Relaxed structures from a DFT study of an adlayer of N(CH3)3 on Al/Ni-terminated NiAl(110)

They can include metastable forms and reference structures, such as a clean host or a free molecule. Learned potentials proposed many of the starting structures, and made any amorphous part.

A slab (Al32C3H9NNi32), relaxed in rev-vdW-DF2 with the first 32 atoms held:
77
Lattice="9.9787 0 0 -3.3262 9.408 0 0 0 25" pbc="T T F"
Ni 0 0 6
Al 2.495 0 6
Ni 4.989 0 6
Al 7.484 0 6
Al -0.832 2.352 6
Ni 1.663 2.352 6
Al 4.158 2.352 6
Ni 6.652 2.352 6
Ni -1.663 4.704 6
Al 0.832 4.704 6
Ni 3.326 4.704 6
Al 5.821 4.704 6
Al -2.495 7.056 6
Ni 0 7.056 6
Al 2.495 7.056 6
Ni 4.989 7.056 6
Al 0.832 1.176 8.037
Ni 3.326 1.176 8.037
Al 5.821 1.176 8.037
Ni 8.316 1.176 8.037
Ni 0 3.528 8.037
Al 2.495 3.528 8.037
Ni 4.989 3.528 8.037
Al 7.484 3.528 8.037
Al -0.832 5.88 8.037
Ni 1.663 5.88 8.037
Al 4.158 5.88 8.037
Ni 6.653 5.88 8.037
Ni -1.663 8.232 8.037
Al 0.832 8.232 8.037
Ni 3.326 8.232 8.037
Al 5.821 8.232 8.037
Ni 0.014 0.021 10.049
Ni 4.992 0.002 10.024
Ni 1.648 2.331 10.049
Ni 6.65 2.354 10.026
Ni 3.327 4.704 10.024
Ni 8.313 4.706 10.025
Ni -0.001 7.053 10.024
Ni 4.989 7.056 10.024
Al 2.495 0 10.06
Al 7.487 0.001 10.055
Al -0.832 2.353 10.053
Al 4.156 2.352 10.053
Al 0.831 4.701 10.055
Al 5.821 4.704 10.061
Al -2.496 7.057 10.053
Al 2.494 7.056 10.058
Ni 3.321 1.171 11.973
Ni 8.333 1.19 11.971
Ni -0.007 3.506 11.971
Ni 4.989 3.523 11.983
Ni 1.663 5.875 11.98
Ni 6.657 5.882 11.983
Ni -1.661 8.238 11.973
Ni 3.331 8.234 11.98
Al 5.824 1.175 12.148
Al 2.498 3.526 12.113
Al -0.829 5.877 12.148
Al 0.835 8.23 12.141
Al 5.824 8.229 12.114
Al 7.485 3.528 12.156
Al 4.159 5.879 12.156
Al 0.837 1.172 12.488
N 0.833 1.172 14.712
H 8.695 1.21 14.795
H 0.198 3.192 14.8
H -1.492 8.721 14.847
H 2.9 0.741 14.855
H 1.965 2.954 14.904
H 6.096 8.992 14.905
C 1.945 0.34 15.224
C 9.53 0.632 15.216
C 0.99 2.554 15.217
H 1.938 0.338 16.329
H 9.507 0.685 16.32
H 0.936 2.559 16.321

A slab (Al32C3H9NNi32), relaxed in rev-vdW-DF2 with the first 32 atoms held:
77
Lattice="9.9787 0 0 -3.3262 9.408 0 0 0 25" pbc="T T F"
Ni 0 0 6
Al 2.495 0 6
Ni 4.989 0 6
Al 7.484 0 6
Al -0.832 2.352 6
Ni 1.663 2.352 6
Al 4.158 2.352 6
Ni 6.652 2.352 6
Ni -1.663 4.704 6
Al 0.832 4.704 6
Ni 3.326 4.704 6
Al 5.821 4.704 6
Al -2.495 7.056 6
Ni 0 7.056 6
Al 2.495 7.056 6
Ni 4.989 7.056 6
Al 0.832 1.176 8.037
Ni 3.326 1.176 8.037
Al 5.821 1.176 8.037
Ni 8.316 1.176 8.037
Ni 0 3.528 8.037
Al 2.495 3.528 8.037
Ni 4.989 3.528 8.037
Al 7.484 3.528 8.037
Al -0.832 5.88 8.037
Ni 1.663 5.88 8.037
Al 4.158 5.88 8.037
Ni 6.653 5.88 8.037
Ni -1.663 8.232 8.037
Al 0.832 8.232 8.037
Ni 3.326 8.232 8.037
Al 5.821 8.232 8.037
Ni 1.664 2.354 10.024
Ni 6.653 2.353 10.024
Ni -1.663 4.704 10.024
Ni 3.329 4.702 10.026
Ni 0.016 7.077 10.049
Ni 4.992 7.054 10.025
Ni 1.649 9.387 10.049
Ni 6.65 9.406 10.025
Al 2.495 0 10.06
Al -0.831 2.352 10.058
Al 4.159 2.35 10.053
Al 0.832 4.707 10.055
Al 5.821 4.704 10.061
Al -2.493 7.055 10.053
Al 2.496 7.055 10.053
Al 4.155 9.407 10.055
Ni 3.324 1.168 11.974
Ni 8.311 1.174 11.98
Ni 0.001 3.533 11.98
Ni 4.985 3.526 11.983
Ni 1.671 5.901 11.97
Ni 6.653 5.885 11.983
Ni -1.657 8.236 11.974
Ni 3.309 8.218 11.971
Al 0.829 1.178 12.142
Al 5.818 1.178 12.112
Al 2.493 3.53 12.148
Al -0.834 5.882 12.114
Al 5.817 8.233 12.148
Al 7.483 3.529 12.156
Al 4.158 5.881 12.156
Al 0.826 8.236 12.489
N 0.831 8.229 14.712
H 1.623 6.265 14.791
H 2.945 8.357 14.798
H -1.263 8.502 14.85
H 5.416 0.514 14.904
H 3.018 0.598 14.863
H -0.155 6.363 14.905
C 0.785 6.838 15.215
C 2.066 8.869 15.217
C -0.343 8.969 15.228
H 0.845 6.835 16.318
H 2.092 8.819 16.321
H -0.341 8.958 16.333

A slab (Al32C6H18N2Ni32), relaxed in rev-vdW-DF2 with the first 32 atoms held:
90
Lattice="9.9787 0 0 -3.3262 9.408 0 0 0 25" pbc="T T F"
Ni 0 0 6
Al 2.495 0 6
Ni 4.989 0 6
Al 7.484 0 6
Al -0.832 2.352 6
Ni 1.663 2.352 6
Al 4.158 2.352 6
Ni 6.652 2.352 6
Ni -1.663 4.704 6
Al 0.832 4.704 6
Ni 3.326 4.704 6
Al 5.821 4.704 6
Al -2.495 7.056 6
Ni 0 7.056 6
Al 2.495 7.056 6
Ni 4.989 7.056 6
Al 0.832 1.176 8.037
Ni 3.326 1.176 8.037
Al 5.821 1.176 8.037
Ni 8.316 1.176 8.037
Ni 0 3.528 8.037
Al 2.495 3.528 8.037
Ni 4.989 3.528 8.037
Al 7.484 3.528 8.037
Al -0.832 5.88 8.037
Ni 1.663 5.88 8.037
Al 4.158 5.88 8.037
Ni 6.653 5.88 8.037
Ni -1.663 8.232 8.037
Al 0.832 8.232 8.037
Ni 3.326 8.232 8.037
Al 5.821 8.232 8.037
Ni 0.014 0.02 10.042
Ni 4.989 0.002 10.025
Ni 1.649 2.332 10.042
Al 4.156 2.354 10.049
Ni 6.65 2.35 10.022
Ni -1.663 4.706 10.025
Al 0.834 4.703 10.05
Ni 3.34 4.723 10.042
Ni 4.975 7.036 10.042
Ni -0.002 7.054 10.023
Al 7.482 7.058 10.048
Al 4.16 9.407 10.05
Al 2.494 0 10.06
Al 9.146 2.352 10.056
Al 5.821 4.704 10.06
Al 2.494 7.056 10.056
Ni 3.322 1.175 11.971
Ni 8.326 1.181 11.972
Ni -0.001 3.517 11.968
Ni 4.991 3.535 11.975
Ni 1.674 5.885 11.973
Ni 6.648 5.879 11.971
Ni -1.662 8.239 11.974
Ni 3.325 8.221 11.968
Al 5.825 1.177 12.142
Al 2.497 3.527 12.083
Al 7.483 3.524 12.14
Al -0.828 5.881 12.143
Al 0.831 8.229 12.141
Al 5.823 8.23 12.082
Al 0.831 1.17 12.45
Al 4.157 5.875 12.451
N 0.836 1.189 14.744
N 4.168 5.896 14.745
H 2.916 1.579 14.808
H 1.083 3.286 14.808
H 6.242 6.315 14.803
H 4.381 7.997 14.805
H 8.862 0.423 14.877
H -0.598 2.731 14.877
H 3.544 3.889 14.899
H 5.82 4.595 14.906
H 2.226 5.103 14.886
H 2.71 7.415 14.881
H 6.837 8.6 14.898
H -0.856 9.272 14.905
C 2.19 0.873 15.239
C 0.421 2.519 15.227
C 5.527 5.601 15.237
C 3.734 7.22 15.228
C 9.866 0.188 15.258
C 3.235 4.881 15.262
H 2.217 0.929 16.344
H 0.457 2.553 16.333
H 5.556 5.66 16.342
H 3.773 7.257 16.334
H 9.857 0.193 16.365
H 3.23 4.884 16.369

A slab (Al32C6H18N2Ni32), relaxed in rev-vdW-DF2 with the first 32 atoms held:
90
Lattice="9.9787 0 0 -3.3262 9.408 0 0 0 25" pbc="T T F"
Ni 0 0 6
Al 2.495 0 6
Ni 4.989 0 6
Al 7.484 0 6
Al -0.832 2.352 6
Ni 1.663 2.352 6
Al 4.158 2.352 6
Ni 6.652 2.352 6
Ni -1.663 4.704 6
Al 0.832 4.704 6
Ni 3.326 4.704 6
Al 5.821 4.704 6
Al -2.495 7.056 6
Ni 0 7.056 6
Al 2.495 7.056 6
Ni 4.989 7.056 6
Al 0.832 1.176 8.037
Ni 3.326 1.176 8.037
Al 5.821 1.176 8.037
Ni 8.316 1.176 8.037
Ni 0 3.528 8.037
Al 2.495 3.528 8.037
Ni 4.989 3.528 8.037
Al 7.484 3.528 8.037
Al -0.832 5.88 8.037
Ni 1.663 5.88 8.037
Al 4.158 5.88 8.037
Ni 6.653 5.88 8.037
Ni -1.663 8.232 8.037
Al 0.832 8.232 8.037
Ni 3.326 8.232 8.037
Al 5.821 8.232 8.037
Ni 0.014 0.02 10.042
Ni 4.99 0.002 10.025
Ni 1.649 2.332 10.042
Al 4.156 2.354 10.048
Ni 6.65 2.35 10.022
Ni -1.662 4.706 10.024
Al 0.834 4.703 10.049
Ni 3.34 4.723 10.042
Ni 4.975 7.036 10.042
Al -2.496 7.059 10.048
Ni -0.002 7.054 10.022
Al 4.16 9.407 10.049
Al 2.495 0 10.06
Al 9.146 2.352 10.056
Al 5.821 4.704 10.059
Al 2.494 7.056 10.057
Ni 3.321 1.175 11.971
Ni 8.325 1.181 11.972
Ni -0.001 3.518 11.967
Ni 4.991 3.535 11.974
Ni 1.674 5.885 11.973
Ni 6.649 5.88 11.969
Ni -1.661 8.239 11.974
Ni 3.326 8.223 11.967
Al 5.824 1.177 12.143
Al 2.497 3.527 12.083
Al 7.483 3.525 12.14
Al -0.827 5.882 12.142
Al 0.831 8.229 12.14
Al 5.823 8.231 12.081
Al 0.83 1.171 12.448
Al 4.158 5.876 12.448
N 0.833 1.193 14.74
N 4.179 5.899 14.74
H 2.906 1.619 14.803
H 1.041 3.295 14.802
H 6.239 6.384 14.787
H 4.318 8.008 14.794
H 8.873 0.391 14.873
H -0.629 2.708 14.872
H 3.623 3.872 14.892
H 5.873 4.652 14.899
H 2.266 5.043 14.89
H 2.669 7.366 14.883
H 6.87 8.592 14.893
H -0.836 9.305 14.903
C 2.193 0.901 15.235
C 0.395 2.516 15.222
C 5.549 5.65 15.227
C 3.702 7.208 15.223
C 9.882 0.174 15.253
C 3.284 4.852 15.259
H 2.218 0.959 16.34
H 0.431 2.552 16.328
H 5.58 5.715 16.332
H 3.747 7.248 16.329
H 9.873 0.179 16.36
H 3.286 4.854 16.367

A slab (Al32C6H18N2Ni32), relaxed in rev-vdW-DF2 with the first 32 atoms held:
90
Lattice="9.9787 0 0 -3.3262 9.408 0 0 0 25" pbc="T T F"
Ni 0 0 6
Al 2.495 0 6
Ni 4.989 0 6
Al 7.484 0 6
Al -0.832 2.352 6
Ni 1.663 2.352 6
Al 4.158 2.352 6
Ni 6.652 2.352 6
Ni -1.663 4.704 6
Al 0.832 4.704 6
Ni 3.326 4.704 6
Al 5.821 4.704 6
Al -2.495 7.056 6
Ni 0 7.056 6
Al 2.495 7.056 6
Ni 4.989 7.056 6
Al 0.832 1.176 8.037
Ni 3.326 1.176 8.037
Al 5.821 1.176 8.037
Ni 8.316 1.176 8.037
Ni 0 3.528 8.037
Al 2.495 3.528 8.037
Ni 4.989 3.528 8.037
Al 7.484 3.528 8.037
Al -0.832 5.88 8.037
Ni 1.663 5.88 8.037
Al 4.158 5.88 8.037
Ni 6.653 5.88 8.037
Ni -1.663 8.232 8.037
Al 0.832 8.232 8.037
Ni 3.326 8.232 8.037
Al 5.821 8.232 8.037
Ni 0.013 0.018 10.043
Ni 4.994 0.003 10.022
Ni 1.648 2.33 10.041
Al 4.157 2.356 10.043
Ni 6.655 2.352 10.024
Al 0.832 4.701 10.042
Ni 3.341 4.727 10.041
Ni 8.313 4.705 10.024
Ni 4.976 7.039 10.044
Ni -0.005 7.053 10.022
Al 7.488 0 10.055
Al 9.146 2.351 10.057
Al 5.821 4.706 10.056
Al 2.494 7.058 10.06
Al 7.479 7.057 10.055
Al -0.832 9.407 10.058
Ni 3.33 1.181 11.961
Ni 8.335 1.187 11.981
Ni -0.005 3.525 11.964
Ni 4.995 3.536 11.965
Ni 1.654 5.875 11.963
Ni 6.63 5.87 11.98
Ni -1.665 8.248 11.977
Ni 3.326 8.222 11.977
Al 5.83 1.173 12.141
Al 2.494 3.53 12.073
Al -0.844 5.886 12.141
Al 0.83 8.233 12.13
Al 5.819 8.233 12.091
Al 7.483 3.529 12.152
Al 0.845 1.188 12.447
Al 4.14 5.872 12.446
N 0.93 1.266 14.738
H 3.013 1.65 14.738
N 4.062 5.805 14.734
H 1.185 3.366 14.81
H 3.516 3.77 14.84
H 5.266 4.072 14.831
H 1.951 5.662 14.769
H 8.969 0.462 14.905
H -0.5 2.815 14.863
H 6.09 6.373 14.868
H 2.593 7.313 14.882
H 4.904 7.712 14.925
H -3.001 8.674 14.92
H -0.762 9.351 14.899
C 2.296 0.962 15.208
C 0.517 2.597 15.22
C 4.303 4.434 15.218
C 2.748 6.277 15.213
C 0.006 0.255 15.275
C 5.112 6.689 15.262
H 2.35 1.051 16.31
H 0.546 2.629 16.327
H 4.303 4.414 16.325
H 2.7 6.221 16.318
H 0.012 0.271 16.382
H 5.124 6.661 16.369

A slab (Al32C6H18N2Ni32), relaxed in rev-vdW-DF2 with the first 32 atoms held:
90
Lattice="9.9787 0 0 -3.3262 9.408 0 0 0 25" pbc="T T F"
Ni 0 0 6
Al 2.495 0 6
Ni 4.989 0 6
Al 7.484 0 6
Al -0.832 2.352 6
Ni 1.663 2.352 6
Al 4.158 2.352 6
Ni 6.652 2.352 6
Ni -1.663 4.704 6
Al 0.832 4.704 6
Ni 3.326 4.704 6
Al 5.821 4.704 6
Al -2.495 7.056 6
Ni 0 7.056 6
Al 2.495 7.056 6
Ni 4.989 7.056 6
Al 0.832 1.176 8.037
Ni 3.326 1.176 8.037
Al 5.821 1.176 8.037
Ni 8.316 1.176 8.037
Ni 0 3.528 8.037
Al 2.495 3.528 8.037
Ni 4.989 3.528 8.037
Al 7.484 3.528 8.037
Al -0.832 5.88 8.037
Ni 1.663 5.88 8.037
Al 4.158 5.88 8.037
Ni 6.653 5.88 8.037
Ni -1.663 8.232 8.037
Al 0.832 8.232 8.037
Ni 3.326 8.232 8.037
Al 5.821 8.232 8.037
Ni 0.016 0.022 10.041
Ni 4.99 0.005 10.022
Al 7.488 0.001 10.043
Ni 1.651 2.334 10.043
Ni 6.651 2.354 10.024
Ni -1.662 4.702 10.024
Ni 3.338 4.722 10.043
Ni 4.973 7.034 10.041
Ni -0.001 7.051 10.022
Al 7.48 7.055 10.043
Al 2.496 0 10.059
Al -0.831 2.353 10.056
Al 4.156 2.356 10.055
Al 0.833 4.7 10.055
Al 5.82 4.703 10.057
Al 2.493 7.056 10.059
Ni 3.314 1.172 11.977
Ni 8.318 1.183 11.964
Ni -0.003 3.505 11.98
Ni 4.992 3.551 11.98
Ni 1.676 5.884 11.977
Ni 6.65 5.873 11.964
Ni -1.665 8.224 11.962
Ni 3.329 8.239 11.961
Al 5.813 1.184 12.141
Al 2.495 3.528 12.09
Al -0.823 5.871 12.141
Al 0.832 8.232 12.13
Al 5.821 8.232 12.073
Al 7.484 3.528 12.151
Al 0.827 1.157 12.447
Al 4.162 5.897 12.446
N 0.781 1.058 14.735
N 4.206 5.999 14.734
H 3.794 8.076 14.746
H 8.758 1.725 14.837
H 6.18 5.258 14.848
H 6.051 7.027 14.819
H -2.072 8.403 14.759
H 5.63 9.369 14.828
H 2.647 0.086 14.891
H 2.368 2.412 14.924
H 0.742 3.161 14.879
H 4.177 3.897 14.888
H 2.574 4.696 14.918
H 2.371 7.028 14.892
C 9.376 0.898 15.216
C 5.594 6.111 15.217
C 3.416 7.152 15.208
C -1.719 9.34 15.213
C 1.329 2.315 15.266
C 3.613 4.762 15.267
H 9.355 0.883 16.323
H 5.613 6.136 16.324
H 3.472 7.227 16.311
H -1.768 9.271 16.317
H 1.303 2.313 16.373
H 3.632 4.768 16.374

A slab (Al32C9H27N3Ni32), relaxed in rev-vdW-DF2 with the first 32 atoms held:
103
Lattice="9.9787 0 0 -3.3262 9.408 0 0 0 25" pbc="T T F"
Ni 0 0 6
Al 2.495 0 6
Ni 4.989 0 6
Al 7.484 0 6
Al -0.832 2.352 6
Ni 1.663 2.352 6
Al 4.158 2.352 6
Ni 6.652 2.352 6
Ni -1.663 4.704 6
Al 0.832 4.704 6
Ni 3.326 4.704 6
Al 5.821 4.704 6
Al -2.495 7.056 6
Ni 0 7.056 6
Al 2.495 7.056 6
Ni 4.989 7.056 6
Al 0.832 1.176 8.037
Ni 3.326 1.176 8.037
Al 5.821 1.176 8.037
Ni 8.316 1.176 8.037
Ni 0 3.528 8.037
Al 2.495 3.528 8.037
Ni 4.989 3.528 8.037
Al 7.484 3.528 8.037
Al -0.832 5.88 8.037
Ni 1.663 5.88 8.037
Al 4.158 5.88 8.037
Ni 6.653 5.88 8.037
Ni -1.663 8.232 8.037
Al 0.832 8.232 8.037
Ni 3.326 8.232 8.037
Al 5.821 8.232 8.037
Ni 4.987 0.006 10.031
Ni 1.659 2.345 10.015
Al 9.142 2.347 10.048
Ni 6.646 2.353 10.031
Ni -1.661 4.705 10.03
Ni 3.332 4.71 10.015
Ni 0 7.054 10.03
Al 2.498 7.063 10.048
Ni 5.006 7.081 10.049
Ni 6.635 9.385 10.049
Al 7.479 0.003 10.058
Al 4.158 2.352 10.057
Al 0.831 4.705 10.059
Al 5.824 4.709 10.055
Al -2.492 7.054 10.063
Al -0.835 9.403 10.055
Ni 3.325 1.176 11.979
Ni 8.305 1.165 11.973
Ni -0.008 3.509 11.969
Ni 4.989 3.53 11.978
Ni 1.678 5.894 11.968
Ni 6.662 5.892 11.982
Ni -1.672 8.219 11.983
Ni 3.333 8.246 11.972
Al 0.834 1.169 12.108
Al 2.492 3.53 12.107
Al 7.484 3.529 12.147
Al 4.165 5.88 12.108
Al 0.83 8.232 12.148
Al 5.82 1.177 12.208
Al -0.816 5.869 12.192
Al 5.816 8.236 12.463
H 4.675 3.484 14.74
N 5.773 8.26 14.711
H 8.454 0.866 14.786
H 3.276 1.524 14.753
H 6.775 6.408 14.841
H -2.143 7.836 14.845
H 3.658 8.296 14.782
H 0.245 0.636 14.892
H 4.389 6.668 14.885
H 1.21 3.372 15.004
H 2.237 4.825 14.99
C 9.25 0.236 15.21
C 6.883 7.434 15.223
C 4.492 7.715 15.206
C 1.42 4.318 15.527
N 0.234 5.156 15.525
H 3.787 0.073 15.646
H 6.22 3.479 15.621
H -1.106 3.551 15.584
H 1.298 6.957 15.552
C 3.784 1.174 15.666
N 5.152 1.671 15.685
C 5.178 3.125 15.652
C -0.884 4.471 16.148
H -1.778 5.11 16.13
C 0.511 6.446 16.13
H -0.39 7.074 16.113
H 9.197 0.247 16.315
H 6.881 7.433 16.33
H 4.464 7.76 16.311
H 4.676 3.575 16.542
H 3.201 1.512 16.556
H 1.765 4.083 16.563
H 5.875 0.062 16.827
C 5.876 1.162 16.838
H 6.918 1.514 16.811
H -0.677 4.193 17.21
H 0.852 6.357 17.19
H 5.424 1.497 17.802

A slab (Al32C9H27N3Ni32), relaxed in rev-vdW-DF2 with the first 32 atoms held:
103
Lattice="9.9787 0 0 -3.3262 9.408 0 0 0 25" pbc="T T F"
Ni 0 0 6
Al 2.495 0 6
Ni 4.989 0 6
Al 7.484 0 6
Al -0.832 2.352 6
Ni 1.663 2.352 6
Al 4.158 2.352 6
Ni 6.652 2.352 6
Ni -1.663 4.704 6
Al 0.832 4.704 6
Ni 3.326 4.704 6
Al 5.821 4.704 6
Al -2.495 7.056 6
Ni 0 7.056 6
Al 2.495 7.056 6
Ni 4.989 7.056 6
Al 0.832 1.176 8.037
Ni 3.326 1.176 8.037
Al 5.821 1.176 8.037
Ni 8.316 1.176 8.037
Ni 0 3.528 8.037
Al 2.495 3.528 8.037
Ni 4.989 3.528 8.037
Al 7.484 3.528 8.037
Al -0.832 5.88 8.037
Ni 1.663 5.88 8.037
Al 4.158 5.88 8.037
Ni 6.653 5.88 8.037
Ni -1.663 8.232 8.037
Al 0.832 8.232 8.037
Ni 3.326 8.232 8.037
Al 5.821 8.232 8.037
Ni 4.989 0.003 10.03
Ni 1.658 2.346 10.015
Ni 6.65 2.352 10.03
Ni -1.657 4.704 10.031
Ni 3.33 4.712 10.015
Al 5.826 4.71 10.048
Ni 0.003 7.05 10.032
Ni 5.007 7.08 10.049
Al -0.835 9.402 10.048
Ni 6.636 9.383 10.05
Al 7.481 0.002 10.063
Al 9.144 2.348 10.055
Al 4.159 2.352 10.059
Al 0.831 4.704 10.057
Al -2.49 7.053 10.058
Al 2.498 7.061 10.055
Ni 3.311 1.163 11.969
Ni 8.306 1.165 11.982
Ni 0 3.527 11.978
Ni 4.997 3.547 11.969
Ni 1.664 5.881 11.979
Ni 6.663 5.892 11.973
Ni -1.67 8.218 11.972
Ni 3.335 8.247 11.983
Al 0.825 1.176 12.108
Al 2.497 3.527 12.107
Al 7.484 3.528 12.148
Al 4.155 5.888 12.108
Al 0.833 8.233 12.148
Al 5.805 1.188 12.193
Al -0.831 5.879 12.208
Al 5.825 8.229 12.464
H 0.367 3.589 14.732
N 5.866 8.211 14.712
H 8.244 0.684 14.835
H 1.721 5.58 14.764
H 6.453 6.179 14.792
H -1.999 8.114 14.783
H 3.817 8.695 14.846
H 0.644 0.354 14.879
H 4.691 6.461 14.897
H 2.798 2.281 14.994
H 3.843 3.721 14.993
C 5.676 6.834 15.214
C -2.816 8.72 15.204
C 4.781 9.07 15.221
N 4.795 1.933 15.538
C 3.62 2.784 15.528
H 3.708 0.145 15.583
H 6.155 3.521 15.586
H -1.183 3.554 15.605
C -0.15 3.932 15.643
N -0.157 5.387 15.684
C 1.199 5.915 15.675
H 1.171 7.015 15.661
H 5.394 0.012 16.149
C 4.5 0.652 16.157
H 6.804 1.961 16.153
C 5.918 2.611 16.16
H 5.729 6.823 16.32
H -2.789 8.679 16.31
H 4.785 9.076 16.328
H 0.358 3.489 16.534
H 3.274 3.035 16.559
H 1.784 5.587 16.568
H -1.936 5.502 16.796
C -0.901 5.871 16.835
H -0.919 6.971 16.834
H 4.158 0.757 17.215
H 5.71 2.904 17.217
H -0.452 5.535 17.799

A slab (Al32C9H27N3Ni32), relaxed in rev-vdW-DF2 with the first 32 atoms held:
103
Lattice="9.9787 0 0 -3.3262 9.408 0 0 0 25" pbc="T T F"
Ni 0 0 6
Al 2.495 0 6
Ni 4.989 0 6
Al 7.484 0 6
Al -0.832 2.352 6
Ni 1.663 2.352 6
Al 4.158 2.352 6
Ni 6.652 2.352 6
Ni -1.663 4.704 6
Al 0.832 4.704 6
Ni 3.326 4.704 6
Al 5.821 4.704 6
Al -2.495 7.056 6
Ni 0 7.056 6
Al 2.495 7.056 6
Ni 4.989 7.056 6
Al 0.832 1.176 8.037
Ni 3.326 1.176 8.037
Al 5.821 1.176 8.037
Ni 8.316 1.176 8.037
Ni 0 3.528 8.037
Al 2.495 3.528 8.037
Ni 4.989 3.528 8.037
Al 7.484 3.528 8.037
Al -0.832 5.88 8.037
Ni 1.663 5.88 8.037
Al 4.158 5.88 8.037
Ni 6.653 5.88 8.037
Ni -1.663 8.232 8.037
Al 0.832 8.232 8.037
Ni 3.326 8.232 8.037
Al 5.821 8.232 8.037
Ni 0.016 0.024 10.049
Al 7.488 0.006 10.048
Ni 1.646 2.328 10.049
Ni 6.65 2.357 10.031
Al 0.827 4.698 10.047
Ni 3.323 4.696 10.015
Ni 8.309 4.705 10.031
Ni 0.003 7.056 10.03
Ni 4.995 7.062 10.015
Ni 1.663 9.405 10.03
Al 4.155 2.347 10.055
Al 9.143 2.354 10.058
Al 5.822 4.704 10.057
Al -2.491 7.061 10.056
Al 2.495 7.056 10.059
Al -0.829 9.406 10.063
Ni 3.318 1.162 11.983
Ni 8.323 1.188 11.973
Ni -0.009 3.517 11.971
Ni 4.989 3.526 11.979
Ni 1.655 5.859 11.967
Ni 6.653 5.88 11.979
Ni -1.652 8.246 11.984
Ni 3.342 8.245 11.969
Al 5.821 1.174 12.147
Al 2.498 3.52 12.109
Al -0.832 5.882 12.147
Al 4.156 5.881 12.108
Al 5.829 8.231 12.108
Al 7.485 3.527 12.202
Al 0.848 8.219 12.191
Al 0.826 1.18 12.466
N 0.785 1.218 14.714
H 4.977 3.752 14.739
H 2.883 1.032 14.846
H 8.659 1.018 14.793
H -0.089 3.145 14.787
H 6.279 5.778 14.763
H 1.696 3.122 14.875
H -1.336 8.901 14.853
H 6.242 8.89 14.899
H 2.834 5.625 14.989
H 3.865 7.076 15.023
C 1.983 0.527 15.228
C 9.553 0.535 15.216
C 0.779 2.612 15.205
H 0.498 5.809 15.503
C 3.031 6.565 15.53
N 1.849 7.406 15.503
H 5.539 2.324 15.639
H 2.922 9.199 15.583
C 5.48 3.423 15.663
N 6.82 3.988 15.72
C 6.774 5.442 15.69
H 7.796 5.849 15.69
H -0.18 7.365 16.047
C 0.71 6.72 16.085
C 2.113 8.689 16.13
H 1.217 9.323 16.086
H 1.984 0.533 16.336
H 9.522 0.581 16.322
H 0.736 2.623 16.311
H 4.858 3.726 16.539
H 6.223 5.864 16.565
H 3.346 6.317 16.572
H 7.607 2.415 16.869
C 7.537 3.513 16.892
H 8.554 3.931 16.904
H 0.882 6.429 17.149
H 2.418 8.588 17.199
H 7.033 3.807 17.843
